Relaxed structures: P63/mmc Zr2N2S(0001) on F-43m InSb(110)

8 cells of Zr2N2S(0001) on 3 of InSb(110), with [1-100] along [001]; the film is strained by +4.3% and −4.2% in the plane and +0.2% along its normal. The learned potential PET-MAD placed the film on the substrate, for up to three pairs of terminations. DFT then relaxed up to 6 Å on each side of the interface, with the rest of the substrate held and the rest of the film rigid, and the same atoms of each slab alone.

The interface (30 In, 64 N, 32 S, 30 Sb and 64 Zr atoms), relaxed in r2SCAN+rVV10:
220
Lattice="0 6.5275 0 -13.847 0 0 0 0 61.44" pbc="T T F"
Sb -9.231 5.098 6.963
Sb -4.616 5.098 6.963
Sb 0 5.098 6.963
In -11.542 3.734 7.78
In -6.926 3.734 7.78
In -2.311 3.734 7.78
In -13.841 6.472 9.464
In -9.225 6.472 9.464
In -4.609 6.472 9.464
Sb -11.533 1.583 9.558
Sb -6.917 1.583 9.558
Sb -2.302 1.583 9.558
In -11.539 3.264 11.833
In -6.923 3.264 11.833
In -2.308 3.264 11.833
Sb -9.231 4.896 11.833
Sb -4.616 4.896 11.833
Sb 0 4.896 11.833
In -9.231 0 14.14
In -4.616 0 14.14
In 0 0 14.14
Sb -11.539 1.632 14.14
Sb -6.923 1.632 14.14
Sb -2.308 1.632 14.14
In -11.539 3.264 16.448
In -6.923 3.264 16.448
In -2.308 3.264 16.448
Sb -9.231 4.896 16.448
Sb -4.616 4.896 16.448
Sb 0 4.896 16.448
In -9.231 0 18.756
In -4.616 0 18.756
In 0 0 18.756
Sb -11.539 1.632 18.756
Sb -6.923 1.632 18.756
Sb -2.308 1.632 18.756
In -11.539 3.264 21.064
In -6.923 3.264 21.064
In -2.308 3.264 21.064
Sb -9.231 4.896 21.064
Sb -4.616 4.896 21.064
Sb 0 4.896 21.064
In -9.231 0 23.372
In -4.616 0 23.372
In 0 0 23.372
Sb -11.539 1.632 23.372
Sb -6.923 1.632 23.372
Sb -2.308 1.632 23.372
Sb -9.231 4.647 25.496
In -2.308 3.334 25.609
In -11.665 3.236 25.688
In -6.795 3.24 25.686
Sb -0.028 4.96 25.749
Sb -4.585 4.964 25.752
In -9.229 0.178 27.295
Sb -11.504 1.61 27.945
Sb -6.957 1.616 27.945
In -4.501 0.171 28.025
In -0.112 0.163 28.022
Sb -2.303 1.892 27.989
N -4.12 6.444 30.272
N -0.501 6.441 30.27
N -9.234 3.212 30.457
N -12.752 3.299 30.456
N -5.717 3.3 30.457
N -10.93 6.386 30.459
N -7.539 6.386 30.458
N -2.312 3.483 30.604
Zr -10.966 2.102 30.834
Zr -7.502 2.102 30.834
Zr -4.021 2.25 30.87
Zr -0.602 2.249 30.865
Zr -9.234 5.318 31.034
Zr -12.648 5.362 31.018
Zr -5.82 5.363 31.018
Zr -2.311 5.465 31
S -2.31 1.099 32.745
S -12.718 1.101 32.771
S -9.234 1.072 32.81
S -5.751 1.101 32.771
S -10.971 4.312 32.882
S -7.497 4.312 32.882
S -4.048 4.384 32.865
S -0.574 4.384 32.865
Zr -10.962 2.125 34.714
Zr -7.506 2.125 34.714
Zr -4.046 2.127 34.723
Zr -0.575 2.127 34.723
Zr -12.697 5.387 34.736
Zr -9.234 5.39 34.731
Zr -5.771 5.387 34.736
Zr -2.31 5.384 34.739
N -10.97 0.005 35.166
N -7.498 0.005 35.166
N -4.035 0.01 35.165
N -0.585 0.01 35.165
N -12.701 3.257 35.172
N -9.234 3.259 35.174
N -5.767 3.257 35.172
N -2.31 3.254 35.163
N -10.965 2.07 36.905
N -7.503 2.07 36.905
N -4.041 2.07 36.905
N -0.58 2.07 36.905
N -12.696 5.334 36.905
N -9.234 5.334 36.905
N -5.772 5.334 36.905
N -2.31 5.334 36.905
Zr -12.695 3.218 37.347
Zr -9.234 3.218 37.347
Zr -5.772 3.218 37.347
Zr -2.31 3.218 37.347
Zr -10.965 6.481 37.347
Zr -7.503 6.481 37.347
Zr -4.041 6.481 37.347
Zr -0.579 6.481 37.347
S -12.695 0.979 39.25
S -9.233 0.979 39.25
S -5.771 0.979 39.25
S -2.31 0.979 39.25
S -10.964 4.243 39.25
S -7.502 4.243 39.25
S -4.04 4.243 39.25
S -0.579 4.243 39.25
Zr -12.695 3.218 41.152
Zr -9.234 3.218 41.152
Zr -5.772 3.218 41.152
Zr -2.31 3.218 41.152
Zr -10.964 6.482 41.152
Zr -7.503 6.482 41.152
Zr -4.041 6.482 41.152
Zr -0.579 6.482 41.152
N -10.964 2.071 41.594
N -7.503 2.071 41.594
N -4.041 2.071 41.594
N -0.579 2.071 41.594
N -12.695 5.334 41.594
N -9.234 5.334 41.594
N -5.772 5.334 41.594
N -2.31 5.334 41.594
N -12.695 3.261 43.336
N -9.234 3.261 43.336
N -5.772 3.261 43.336
N -2.31 3.261 43.336
N -10.965 6.525 43.336
N -7.503 6.525 43.336
N -4.041 6.525 43.336
N -0.579 6.525 43.336
Zr -10.964 2.113 43.778
Zr -7.503 2.113 43.778
Zr -4.041 2.113 43.778
Zr -0.579 2.113 43.778
Zr -12.695 5.377 43.778
Zr -9.233 5.377 43.778
Zr -5.772 5.377 43.778
Zr -2.31 5.377 43.778
S -12.695 1.089 45.681
S -9.233 1.089 45.681
S -5.772 1.089 45.681
S -2.31 1.089 45.681
S -10.964 4.353 45.681
S -7.503 4.353 45.681
S -4.041 4.353 45.681
S -0.579 4.353 45.681
Zr -10.964 2.113 47.584
Zr -7.503 2.113 47.584
Zr -4.041 2.113 47.584
Zr -0.579 2.113 47.584
Zr -12.695 5.377 47.584
Zr -9.234 5.377 47.584
Zr -5.772 5.377 47.584
Zr -2.31 5.377 47.584
N -12.696 3.26 48.026
N -9.234 3.26 48.026
N -5.772 3.26 48.026
N -2.31 3.26 48.026
N -10.965 6.524 48.026
N -7.503 6.524 48.026
N -4.041 6.524 48.026
N -0.58 6.524 48.026
N -10.965 2.07 49.767
N -7.503 2.07 49.767
N -4.041 2.07 49.767
N -0.58 2.07 49.767
N -12.696 5.334 49.767
N -9.234 5.334 49.767
N -5.772 5.334 49.767
N -2.31 5.334 49.767
Zr -12.697 3.217 50.199
Zr -9.235 3.217 50.199
Zr -5.774 3.217 50.199
Zr -2.312 3.217 50.199
Zr -10.966 6.481 50.199
Zr -7.505 6.481 50.199
Zr -4.043 6.481 50.199
Zr -0.581 6.481 50.199
S -12.697 0.988 52.099
S -9.235 0.988 52.099
S -5.774 0.988 52.099
S -2.312 0.988 52.099
S -10.966 4.252 52.099
S -7.504 4.252 52.099
S -4.043 4.252 52.099
S -0.581 4.252 52.099
Zr -12.695 3.229 53.978
Zr -9.234 3.229 53.978
Zr -5.772 3.229 53.978
Zr -2.31 3.229 53.978
Zr -10.965 6.493 53.978
Zr -7.503 6.493 53.978
Zr -4.041 6.493 53.978
Zr -0.579 6.493 53.978
N -10.965 2.111 54.508
N -7.503 2.111 54.508
N -4.041 2.111 54.508
N -0.579 2.111 54.508
N -12.695 5.374 54.508
N -9.234 5.374 54.508
N -5.772 5.374 54.508
N -2.31 5.374 54.508

The strained slab of P63/mmc Zr2N2S(0001) alone (64 N, 32 S and 64 Zr atoms), relaxed in r2SCAN+rVV10:
160
Lattice="0 6.5275 0 -13.847 0 0 0 0 38.4" pbc="T T F"
N -12.692 3.248 7.163
N -9.23 3.248 7.163
N -5.769 3.248 7.163
N -2.307 3.248 7.163
N -10.961 6.512 7.163
N -7.5 6.512 7.163
N -4.038 6.512 7.163
N -0.576 6.512 7.163
Zr -10.961 2.147 7.68
Zr -7.5 2.147 7.68
Zr -4.038 2.147 7.68
Zr -0.576 2.147 7.68
Zr -12.692 5.411 7.68
Zr -9.231 5.411 7.68
Zr -5.769 5.411 7.68
Zr -2.307 5.411 7.68
S -12.692 1.071 9.56
S -9.231 1.071 9.56
S -5.769 1.071 9.56
S -2.307 1.071 9.56
S -10.962 4.334 9.56
S -7.5 4.334 9.56
S -4.038 4.334 9.56
S -0.576 4.334 9.56
Zr -10.962 2.101 11.46
Zr -7.5 2.101 11.46
Zr -4.038 2.101 11.46
Zr -0.577 2.101 11.46
Zr -12.693 5.365 11.46
Zr -9.231 5.365 11.46
Zr -5.769 5.365 11.46
Zr -2.307 5.365 11.46
N -12.693 3.242 11.902
N -9.231 3.242 11.902
N -5.769 3.242 11.902
N -2.307 3.242 11.902
N -10.962 6.505 11.902
N -7.5 6.505 11.902
N -4.038 6.505 11.902
N -0.577 6.505 11.902
N -10.962 2.049 13.638
N -7.5 2.049 13.638
N -4.038 2.049 13.638
N -0.577 2.049 13.638
N -12.693 5.312 13.638
N -9.231 5.312 13.638
N -5.769 5.312 13.638
N -2.308 5.312 13.638
Zr -12.693 3.196 14.08
Zr -9.231 3.196 14.08
Zr -5.769 3.196 14.08
Zr -2.307 3.196 14.08
Zr -10.962 6.46 14.08
Zr -7.5 6.46 14.08
Zr -4.038 6.46 14.08
Zr -0.577 6.46 14.08
S -12.692 0.957 15.983
S -9.23 0.957 15.983
S -5.769 0.957 15.983
S -2.307 0.957 15.983
S -10.961 4.221 15.983
S -7.499 4.221 15.983
S -4.038 4.221 15.983
S -0.576 4.221 15.983
Zr -12.693 3.197 17.886
Zr -9.231 3.197 17.886
Zr -5.769 3.197 17.886
Zr -2.307 3.197 17.886
Zr -10.962 6.461 17.886
Zr -7.5 6.461 17.886
Zr -4.038 6.461 17.886
Zr -0.576 6.461 17.886
N -10.962 2.05 18.328
N -7.5 2.05 18.328
N -4.038 2.05 18.328
N -0.576 2.05 18.328
N -12.693 5.313 18.328
N -9.231 5.313 18.328
N -5.769 5.313 18.328
N -2.307 5.313 18.328
N -12.693 3.24 20.069
N -9.231 3.24 20.069
N -5.769 3.24 20.069
N -2.308 3.24 20.069
N -10.962 6.503 20.069
N -7.5 6.503 20.069
N -4.038 6.503 20.069
N -0.577 6.503 20.069
Zr -10.962 2.092 20.511
Zr -7.5 2.092 20.511
Zr -4.038 2.092 20.511
Zr -0.576 2.092 20.511
Zr -12.693 5.355 20.511
Zr -9.231 5.355 20.511
Zr -5.769 5.355 20.511
Zr -2.307 5.355 20.511
S -12.692 1.068 22.414
S -9.23 1.068 22.414
S -5.769 1.068 22.414
S -2.307 1.068 22.414
S -10.961 4.332 22.414
S -7.5 4.332 22.414
S -4.038 4.332 22.414
S -0.576 4.332 22.414
Zr -10.962 2.092 24.317
Zr -7.5 2.092 24.317
Zr -4.038 2.092 24.317
Zr -0.577 2.092 24.317
Zr -12.693 5.355 24.317
Zr -9.231 5.355 24.317
Zr -5.769 5.355 24.317
Zr -2.307 5.355 24.317
N -12.693 3.239 24.759
N -9.231 3.239 24.759
N -5.769 3.239 24.759
N -2.308 3.239 24.759
N -10.962 6.503 24.759
N -7.5 6.503 24.759
N -4.038 6.503 24.759
N -0.577 6.503 24.759
N -10.962 2.049 26.5
N -7.5 2.049 26.5
N -4.038 2.049 26.5
N -0.577 2.049 26.5
N -12.693 5.312 26.5
N -9.231 5.312 26.5
N -5.769 5.312 26.5
N -2.308 5.312 26.5
Zr -12.694 3.196 26.933
Zr -9.232 3.196 26.933
Zr -5.771 3.196 26.933
Zr -2.309 3.196 26.933
Zr -10.963 6.46 26.933
Zr -7.502 6.46 26.933
Zr -4.04 6.46 26.933
Zr -0.578 6.46 26.933
S -12.694 0.967 28.832
S -9.232 0.967 28.832
S -5.771 0.967 28.832
S -2.309 0.967 28.832
S -10.963 4.231 28.832
S -7.502 4.231 28.832
S -4.04 4.231 28.832
S -0.578 4.231 28.832
Zr -12.693 3.208 30.712
Zr -9.231 3.208 30.712
Zr -5.769 3.208 30.712
Zr -2.308 3.208 30.712
Zr -10.962 6.472 30.712
Zr -7.5 6.472 30.712
Zr -4.038 6.472 30.712
Zr -0.577 6.472 30.712
N -10.962 2.089 31.241
N -7.5 2.089 31.241
N -4.038 2.089 31.241
N -0.577 2.089 31.241
N -12.693 5.353 31.241
N -9.231 5.353 31.241
N -5.769 5.353 31.241
N -2.308 5.353 31.241
